Relaxed structures: Na2CuTiS4

One point defect at a time was put into Na2CuTiS4: Cu-on-S antisite (next to 3 Cu); Cu vacancy. The perfect cell has 32 atoms. Its lattice was held, and the atoms relaxed.

A neutral Cu-on-S antisite (next to 3 Cu) in Na2CuTiS4 (P-6m2), 32-atom cell, relaxed in PBEsol (VASP):
{"group": "P-6m2", "cell": {"a": 8.004, "c": 11.73}, "sites": [["Cu", "1b", 0, 0, 0.5], ["Cu", "1f", "2/3", "1/3", 0.5], ["Cu", "3k", 0.198, 0.396, 0.5], ["Na", "2h", "1/3", "2/3", 0.2647], ["Na", "6n", 0.3425, 0.1712, 0.3223], ["S", "1c", "1/3", "2/3", 0], ["S", "2i", "2/3", "1/3", 0.194], ["S", "3j", 0.3345, 0.1672, 0], ["S", "3k", 0.5065, 0.013, 0.5], ["S", "6n", 0.1504, 0.3008, 0.1932], ["Ti", "1e", "2/3", "1/3", 0], ["Ti", "3j", 0.1673, 0.3345, 0]]}

A neutral Cu vacancy in Na2CuTiS4 (P-6m2), 32-atom cell, relaxed in PBEsol (VASP):
{"group": "P-6m2", "cell": {"a": 8.004, "c": 11.73}, "sites": [["Cu", "3k", 0.5022, 0.0044, 0.5], ["Na", "2i", "2/3", "1/3", 0.3027], ["Na", "6n", 0.1599, 0.3199, 0.3286], ["S", "1d", "1/3", "2/3", 0.5], ["S", "1e", "2/3", "1/3", 0], ["S", "2g", 0, 0, 0.193], ["S", "3j", 0.1665, 0.333, 0], ["S", "3k", 0.3569, 0.1785, 0.5], ["S", "6n", 0.0237, 0.5118, 0.1931], ["Ti", "1a", 0, 0, 0], ["Ti", "3j", 0.501, 0.0019, 0]]}
